Relaxed structures: Cmcm BaPd(010) on 4H SiC(0001)A

5 cells of BaPd(010) on 12 of SiC(0001)A, with [10-1] along [11-20]; the film is strained by +1.5% and −4.5% in the plane and +2.6% along its normal. The learned potential PET-MAD placed the film on the substrate, for up to three pairs of terminations. DFT then relaxed up to 6 Å on each side of the interface, with the rest of the substrate held and the rest of the film rigid, and the same atoms of each slab alone.

The strained slab of Cmcm BaPd(010) alone (20 Ba and 20 Pd atoms), relaxed in r2SCAN+rVV10:
40
Lattice="6.1479 0 0 -3.074 15.9728 0 0 0 23.04" pbc="T T F"
Ba 4.259 0.248 6.789
Ba 1.185 3.445 6.789
Ba 4.26 6.638 6.788
Ba 1.185 9.831 6.787
Ba -1.89 13.025 6.788
Pd 1.18 6.636 7.75
Pd -1.891 9.829 7.748
Pd 1.187 13.023 7.749
Pd 1.183 0.248 7.754
Pd 4.258 3.443 7.752
Pd -0.355 1.844 9.374
Pd 2.718 5.039 9.372
Pd -0.355 8.234 9.373
Pd 2.722 11.425 9.373
Pd -0.352 14.619 9.369
Ba 2.72 1.842 10.196
Ba -0.355 5.037 10.197
Ba 2.719 8.231 10.196
Ba -0.353 11.425 10.196
Ba 2.72 14.619 10.196
Ba 5.792 1.839 12.838
Ba 2.718 5.034 12.838
Ba -0.356 8.228 12.838
Ba 2.718 11.423 12.838
Ba -0.356 14.617 12.838
Pd 2.721 1.847 13.67
Pd -0.353 5.041 13.67
Pd 2.721 8.236 13.67
Pd -0.353 11.43 13.67
Pd 2.721 14.625 13.67
Pd 4.254 0.246 15.261
Pd 1.18 3.44 15.261
Pd 4.254 6.635 15.261
Pd 1.18 9.83 15.261
Pd -1.894 13.024 15.261
Ba 1.182 0.246 16.241
Ba 4.256 3.441 16.241
Ba 1.182 6.635 16.241
Ba -1.892 9.83 16.241
Ba 1.182 13.024 16.241

The interface (20 Ba, 120 C, 20 Pd and 120 Si atoms), relaxed in r2SCAN+rVV10:
280
Lattice="6.1479 0 0 -3.074 15.9728 0 0 0 50.4" pbc="T T F"
C 1.532 0.915 7.576
C 0.015 3.538 7.587
C 3.045 3.537 7.582
C 4.606 6.239 7.576
C -0.029 8.861 7.582
C 3.089 8.862 7.587
C 1.532 11.564 7.576
C 0.015 14.187 7.587
C 3.045 14.185 7.582
Si 1.531 2.664 8.007
Si 4.605 7.988 8.007
Si 1.531 13.312 8.007
Si 4.603 2.845 8.082
Si -0.171 5.233 8.084
Si 3.245 5.225 8.091
Si 1.529 8.169 8.082
Si 0.171 10.549 8.091
Si 2.903 10.558 8.084
Si -1.545 13.493 8.082
Si -2.903 15.873 8.091
Si -0.171 15.882 8.084
C 3.09 0.01 9.992
C 6.129 0.01 9.993
C 4.609 2.639 9.992
C 1.536 2.662 9.998
C 0.016 5.335 9.992
C 3.055 5.334 9.993
C 1.535 7.963 9.992
C 4.61 7.986 9.998
C -0.019 10.658 9.993
C 3.09 10.659 9.992
C -1.539 13.287 9.992
C 1.536 13.31 9.998
Si 0.011 1.781 10.599
Si 3.061 1.78 10.599
Si 1.536 4.423 10.598
Si 4.611 4.435 10.601
Si -0.013 7.105 10.599
Si 3.085 7.105 10.599
Si -1.538 9.747 10.598
Si 1.537 9.759 10.601
Si 0.011 12.429 10.599
Si 3.061 12.429 10.599
Si -1.537 15.084 10.601
Si 1.536 15.071 10.598
C 0 1.775 12.495
C 3.074 1.775 12.495
C 1.537 4.437 12.495
C 4.611 4.437 12.495
C 0 7.099 12.495
C 3.074 7.099 12.495
C -1.537 9.761 12.495
C 1.537 9.761 12.495
C 0 12.423 12.495
C 3.074 12.423 12.495
C -1.537 15.085 12.495
C 1.537 15.085 12.495
Si 0 0 13.118
Si 3.074 0 13.118
Si 1.537 2.662 13.118
Si 4.611 2.662 13.118
Si 0 5.324 13.118
Si 3.074 5.324 13.118
Si -1.537 7.986 13.118
Si 1.537 7.986 13.118
Si 0 10.649 13.118
Si 3.074 10.649 13.118
Si -1.537 13.311 13.118
Si 1.537 13.311 13.118
C 0 0 15.004
C 3.074 0 15.004
C 1.537 2.662 15.004
C 4.611 2.662 15.004
C 0 5.324 15.004
C 3.074 5.324 15.004
C -1.537 7.986 15.004
C 1.537 7.986 15.004
C 0 10.649 15.004
C 3.074 10.649 15.004
C -1.537 13.311 15.004
C 1.537 13.311 15.004
Si 1.537 0.887 15.634
Si 4.611 0.887 15.634
Si 0 3.55 15.634
Si 3.074 3.55 15.634
Si 1.537 6.212 15.634
Si 4.611 6.212 15.634
Si 0 8.874 15.634
Si 3.074 8.874 15.634
Si -1.537 11.536 15.634
Si 1.537 11.536 15.634
Si 0 14.198 15.634
Si 3.074 14.198 15.634
C 1.537 0.887 17.526
C 4.611 0.887 17.526
C 0 3.55 17.526
C 3.074 3.55 17.526
C 1.537 6.212 17.526
C 4.611 6.212 17.526
C 0 8.874 17.526
C 3.074 8.874 17.526
C -1.537 11.536 17.526
C 1.537 11.536 17.526
C 0 14.198 17.526
C 3.074 14.198 17.526
Si 0 0 18.149
Si 3.074 0 18.149
Si 1.537 2.662 18.149
Si 4.611 2.662 18.149
Si 0 5.324 18.149
Si 3.074 5.324 18.149
Si -1.537 7.986 18.149
Si 1.537 7.986 18.149
Si 0 10.649 18.149
Si 3.074 10.649 18.149
Si -1.537 13.311 18.149
Si 1.537 13.311 18.149
C 0 0 20.035
C 3.074 0 20.035
C 1.537 2.662 20.035
C 4.611 2.662 20.035
C 0 5.324 20.035
C 3.074 5.324 20.035
C -1.537 7.986 20.035
C 1.537 7.986 20.035
C 0 10.649 20.035
C 3.074 10.649 20.035
C -1.537 13.311 20.035
C 1.537 13.311 20.035
Si 0 1.775 20.666
Si 3.074 1.775 20.666
Si 1.537 4.437 20.666
Si 4.611 4.437 20.666
Si 0 7.099 20.666
Si 3.074 7.099 20.666
Si -1.537 9.761 20.666
Si 1.537 9.761 20.666
Si 0 12.423 20.666
Si 3.074 12.423 20.666
Si -1.537 15.085 20.666
Si 1.537 15.085 20.666
C 0 1.775 22.558
C 3.074 1.775 22.558
C 1.537 4.437 22.558
C 4.611 4.437 22.558
C 0 7.099 22.558
C 3.074 7.099 22.558
C -1.537 9.761 22.558
C 1.537 9.761 22.558
C 0 12.423 22.558
C 3.074 12.423 22.558
C -1.537 15.085 22.558
C 1.537 15.085 22.558
Si 0 0 23.181
Si 3.074 0 23.181
Si 1.537 2.662 23.181
Si 4.611 2.662 23.181
Si 0 5.324 23.181
Si 3.074 5.324 23.181
Si -1.537 7.986 23.181
Si 1.537 7.986 23.181
Si 0 10.649 23.181
Si 3.074 10.649 23.181
Si -1.537 13.311 23.181
Si 1.537 13.311 23.181
C 0 0 25.066
C 3.074 0 25.066
C 1.537 2.662 25.066
C 4.611 2.662 25.066
C 0 5.324 25.066
C 3.074 5.324 25.066
C -1.537 7.986 25.066
C 1.537 7.986 25.066
C 0 10.649 25.066
C 3.074 10.649 25.066
C -1.537 13.311 25.066
C 1.537 13.311 25.066
Si 1.537 0.887 25.697
Si 4.611 0.887 25.697
Si 0 3.55 25.697
Si 3.074 3.55 25.697
Si 1.537 6.212 25.697
Si 4.611 6.212 25.697
Si 0 8.874 25.697
Si 3.074 8.874 25.697
Si -1.537 11.536 25.697
Si 1.537 11.536 25.697
Si 0 14.198 25.697
Si 3.074 14.198 25.697
C 1.536 0.904 27.59
C 4.609 0.863 27.573
C 0.023 3.554 27.616
C 3.05 3.555 27.62
C 1.539 6.226 27.638
C 4.611 6.164 27.559
C 0.027 8.871 27.562
C 3.05 8.871 27.561
C -1.536 11.529 27.586
C 1.538 11.543 27.63
C -0.017 14.175 27.61
C 3.089 14.177 27.609
Si 4.612 7.957 28.008
Si 4.611 2.661 28.143
Si -0.016 10.63 28.185
Si 3.093 10.63 28.185
Si 1.537 13.345 28.242
Si -3.051 15.962 28.188
Si -0.027 15.959 28.191
Si 1.535 2.654 28.316
Si 0.005 5.33 28.269
Si 3.071 5.328 28.278
Si 1.539 7.993 28.276
Si -1.539 13.274 28.29
C 4.616 7.943 29.761
C 4.611 2.667 29.947
C -3.014 15.946 30.036
C -0.066 15.94 30.042
C -0.048 10.59 30.066
C 3.132 10.588 30.061
C 0 5.36 30.182
C 3.078 5.354 30.206
C 1.537 13.388 30.163
C -1.543 13.214 30.315
C 1.533 2.644 30.414
C 1.541 8.044 30.393
Si -1.534 9.544 30.586
Si -0.178 1.687 30.745
Si 3.245 1.688 30.735
Si 4.626 4.363 30.734
Si -0.176 7.16 30.744
Si 3.26 7.16 30.731
Si 1.539 15.313 30.694
Si 1.543 9.958 30.771
Si 0.124 12.32 30.773
Si 2.939 12.311 30.791
Si -1.548 15.046 30.894
Si 1.525 4.522 31.014
C 4.603 0.965 32.093
C -1.5 7.886 32.204
C 1.561 11.403 32.152
Pd -1.724 14.772 33.311
Ba 1.573 1.78 33.504
Pd 1.331 4.87 33.451
Ba 1.613 7.932 33.491
Ba -1.41 11.032 33.527
Ba 1.353 14.083 33.576
Ba 4.38 4.678 33.755
Pd 4.638 1.295 34.16
Pd 1.722 10.96 34.228
Pd -1.454 7.861 34.308
Pd 0.196 6.096 35.806
Pd -2.912 15.688 35.782
Pd 3.188 9.391 36.031
Pd 0.209 12.392 36.139
Pd 3.33 2.783 36.167
Ba 0.201 2.94 36.832
Ba 3.264 12.597 36.835
Ba 0.084 15.651 36.775
Ba 3.151 6.119 36.871
Ba 0.149 9.341 36.92
Ba 3.221 2.928 39.474
Ba 0.146 6.123 39.474
Ba 3.22 9.318 39.474
Ba 0.147 12.512 39.474
Ba -2.928 15.707 39.474
Pd 0.149 2.936 40.305
Pd 3.223 6.131 40.305
Pd 0.149 9.325 40.305
Pd 3.223 12.52 40.305
Pd 0.149 15.714 40.305
Pd 1.682 1.335 41.897
Pd 4.756 4.53 41.897
Pd 1.682 7.724 41.897
Pd -1.392 10.919 41.897
Pd 1.682 14.114 41.897
Ba 4.758 1.335 42.877
Ba 1.684 4.53 42.877
Ba -1.389 7.725 42.877
Ba 1.684 10.919 42.877
Ba -1.389 14.114 42.877

The interface (20 Ba, 120 C, 20 Pd and 120 Si atoms), relaxed in r2SCAN+rVV10:
280
Lattice="6.1479 0 0 -3.074 15.9728 0 0 0 50.4" pbc="T T F"
C 0.018 0.01 7.588
C 3.049 0.013 7.593
C 1.536 2.64 7.596
C -0.025 5.337 7.593
C 3.092 5.334 7.588
C 4.61 7.965 7.596
C 0.018 10.659 7.588
C 3.049 10.661 7.593
C 1.536 13.289 7.596
Si 1.532 0.888 8.025
Si 4.606 6.213 8.025
Si 1.532 11.537 8.025
Si 4.608 0.702 8.097
Si 0.149 3.639 8.094
Si 2.921 3.638 8.093
Si 1.534 6.026 8.097
Si -0.153 8.962 8.093
Si 3.223 8.963 8.094
Si -1.54 11.351 8.097
Si 0.149 14.288 8.094
Si 2.921 14.287 8.093
C 1.536 0.887 10.012
C 4.61 0.903 10.007
C -0.016 3.542 10.006
C 3.088 3.54 10.006
C 1.536 6.227 10.007
C 4.61 6.211 10.012
C 0.014 8.864 10.006
C 3.058 8.866 10.006
C 1.536 11.535 10.012
C -1.538 11.551 10.007
C -0.016 14.19 10.006
C 3.088 14.189 10.006
Si 0.014 0.008 10.59
Si 3.058 0.009 10.592
Si 1.536 2.645 10.591
Si 4.611 2.661 10.6
Si -0.016 5.333 10.592
Si 3.088 5.332 10.59
Si 1.537 7.986 10.6
Si 4.61 7.969 10.591
Si 0.014 10.656 10.59
Si 3.058 10.657 10.592
Si -1.537 13.31 10.6
Si 1.536 13.293 10.591
C 0 0 12.49
C 3.074 0 12.49
C 1.537 2.662 12.49
C 4.611 2.662 12.49
C 0 5.324 12.49
C 3.074 5.324 12.49
C -1.537 7.986 12.49
C 1.537 7.986 12.49
C 0 10.649 12.49
C 3.074 10.649 12.49
C -1.537 13.311 12.49
C 1.537 13.311 12.49
Si 0 1.775 13.121
Si 3.074 1.775 13.121
Si 1.537 4.437 13.121
Si 4.611 4.437 13.121
Si 0 7.099 13.121
Si 3.074 7.099 13.121
Si -1.537 9.761 13.121
Si 1.537 9.761 13.121
Si 0 12.423 13.121
Si 3.074 12.423 13.121
Si -1.537 15.085 13.121
Si 1.537 15.085 13.121
C 0 1.775 15.013
C 3.074 1.775 15.013
C 1.537 4.437 15.013
C 4.611 4.437 15.013
C 0 7.099 15.013
C 3.074 7.099 15.013
C -1.537 9.761 15.013
C 1.537 9.761 15.013
C 0 12.423 15.013
C 3.074 12.423 15.013
C -1.537 15.085 15.013
C 1.537 15.085 15.013
Si 0 0 15.636
Si 3.074 0 15.636
Si 1.537 2.662 15.636
Si 4.611 2.662 15.636
Si 0 5.324 15.636
Si 3.074 5.324 15.636
Si -1.537 7.986 15.636
Si 1.537 7.986 15.636
Si 0 10.649 15.636
Si 3.074 10.649 15.636
Si -1.537 13.311 15.636
Si 1.537 13.311 15.636
C 0 0 17.522
C 3.074 0 17.522
C 1.537 2.662 17.522
C 4.611 2.662 17.522
C 0 5.324 17.522
C 3.074 5.324 17.522
C -1.537 7.986 17.522
C 1.537 7.986 17.522
C 0 10.649 17.522
C 3.074 10.649 17.522
C -1.537 13.311 17.522
C 1.537 13.311 17.522
Si 1.537 0.887 18.152
Si 4.611 0.887 18.152
Si 0 3.55 18.152
Si 3.074 3.55 18.152
Si 1.537 6.212 18.152
Si 4.611 6.212 18.152
Si 0 8.874 18.152
Si 3.074 8.874 18.152
Si -1.537 11.536 18.152
Si 1.537 11.536 18.152
Si 0 14.198 18.152
Si 3.074 14.198 18.152
C 1.537 0.887 20.044
C 4.611 0.887 20.044
C 0 3.55 20.044
C 3.074 3.55 20.044
C 1.537 6.212 20.044
C 4.611 6.212 20.044
C 0 8.874 20.044
C 3.074 8.874 20.044
C -1.537 11.536 20.044
C 1.537 11.536 20.044
C 0 14.198 20.044
C 3.074 14.198 20.044
Si 0 0 20.667
Si 3.074 0 20.667
Si 1.537 2.662 20.667
Si 4.611 2.662 20.667
Si 0 5.324 20.667
Si 3.074 5.324 20.667
Si -1.537 7.986 20.667
Si 1.537 7.986 20.667
Si 0 10.649 20.667
Si 3.074 10.649 20.667
Si -1.537 13.311 20.667
Si 1.537 13.311 20.667
C 0 0 22.553
C 3.074 0 22.553
C 1.537 2.662 22.553
C 4.611 2.662 22.553
C 0 5.324 22.553
C 3.074 5.324 22.553
C -1.537 7.986 22.553
C 1.537 7.986 22.553
C 0 10.649 22.553
C 3.074 10.649 22.553
C -1.537 13.311 22.553
C 1.537 13.311 22.553
Si 0 1.775 23.184
Si 3.074 1.775 23.184
Si 1.537 4.437 23.184
Si 4.611 4.437 23.184
Si 0 7.099 23.184
Si 3.074 7.099 23.184
Si -1.537 9.761 23.184
Si 1.537 9.761 23.184
Si 0 12.423 23.184
Si 3.074 12.423 23.184
Si -1.537 15.085 23.184
Si 1.537 15.085 23.184
C 0 1.775 25.076
C 3.074 1.775 25.076
C 1.537 4.437 25.076
C 4.611 4.437 25.076
C 0 7.099 25.076
C 3.074 7.099 25.076
C -1.537 9.761 25.076
C 1.537 9.761 25.076
C 0 12.423 25.076
C 3.074 12.423 25.076
C -1.537 15.085 25.076
C 1.537 15.085 25.076
Si 0 0 25.699
Si 3.074 0 25.699
Si 1.537 2.662 25.699
Si 4.611 2.662 25.699
Si 0 5.324 25.699
Si 3.074 5.324 25.699
Si -1.537 7.986 25.699
Si 1.537 7.986 25.699
Si 0 10.649 25.699
Si 3.074 10.649 25.699
Si -1.537 13.311 25.699
Si 1.537 13.311 25.699
C 3.073 0.012 27.527
C 1.531 2.664 27.626
C 4.612 2.665 27.627
C -0.003 5.338 27.578
C 3.071 5.287 27.585
C 1.555 7.99 27.591
C 4.588 7.988 27.593
C -0.002 10.679 27.588
C -1.573 13.302 27.575
C 1.571 13.305 27.571
C 3.073 15.971 27.613
C 3.074 10.641 27.658
Si -0.001 14.185 28.021
Si -0.002 8.886 28.142
Si 1.554 0.876 28.195
Si 4.591 0.876 28.194
Si -0.002 3.59 28.236
Si 1.559 6.205 28.19
Si 4.582 6.202 28.194
Si 3.07 3.527 28.299
Si 3.071 8.872 28.317
Si -1.541 11.545 28.283
Si 1.54 11.548 28.272
Si 3.073 14.211 28.273
C 0 14.171 29.778
C 1.594 6.196 30.046
C -0.004 8.901 29.956
C 1.594 0.841 30.08
C 4.551 0.843 30.08
C 4.542 6.191 30.053
C -0.003 3.643 30.159
C -1.535 11.586 30.229
C 1.533 11.593 30.195
C 3.066 3.474 30.35
C 3.067 8.869 30.44
C 3.072 14.272 30.398
Si -0.002 15.761 30.629
Si -0.001 5.562 30.697
Si -1.365 7.911 30.745
Si -1.364 13.402 30.746
Si -0.001 0.22 30.778
Si 1.392 2.567 30.796
Si 4.741 2.573 30.782
Si 1.351 7.91 30.751
Si 0.015 10.589 30.759
Si 1.362 13.397 30.753
Si 3.06 5.307 30.926
Si 3.055 10.759 31.03
C -0.012 7.206 32.095
C 0.003 1.688 32.156
C 0.018 14.22 32.21
Pd 2.894 5.102 33.354
Ba 3.153 1.491 33.537
Ba 3.068 8.108 33.505
Pd 2.855 11.193 33.464
Ba 3.073 14.296 33.507
Ba -0.178 4.455 33.612
Ba -0.252 11.184 33.712
Pd -0.027 7.675 34.137
Pd 0.135 1.358 34.262
Pd 0.001 14.325 34.322
Pd 1.672 6.128 35.798
Pd 1.718 12.508 35.829
Pd 4.785 2.845 36.146
Pd -1.316 9.245 36.094
Pd -1.465 15.823 36.072
Ba 4.678 6.125 36.768
Ba 1.705 9.375 36.8
Ba 1.704 3.052 36.857
Ba -1.468 12.555 36.876
Ba 1.651 15.755 36.927
Ba 4.739 2.973 39.472
Ba 1.665 6.168 39.472
Ba -1.409 9.362 39.472
Ba 1.665 12.557 39.472
Ba -1.409 15.751 39.472
Pd 1.668 2.981 40.304
Pd 4.742 6.175 40.304
Pd 1.668 9.37 40.304
Pd -1.406 12.564 40.304
Pd 1.668 15.759 40.304
Pd 3.201 1.38 41.895
Pd 0.127 4.575 41.895
Pd 3.201 7.769 41.895
Pd 0.127 10.964 41.895
Pd 3.201 14.158 41.895
Ba 0.129 1.38 42.875
Ba 3.203 4.575 42.875
Ba 0.129 7.769 42.875
Ba 3.203 10.964 42.875
Ba 0.129 14.158 42.875
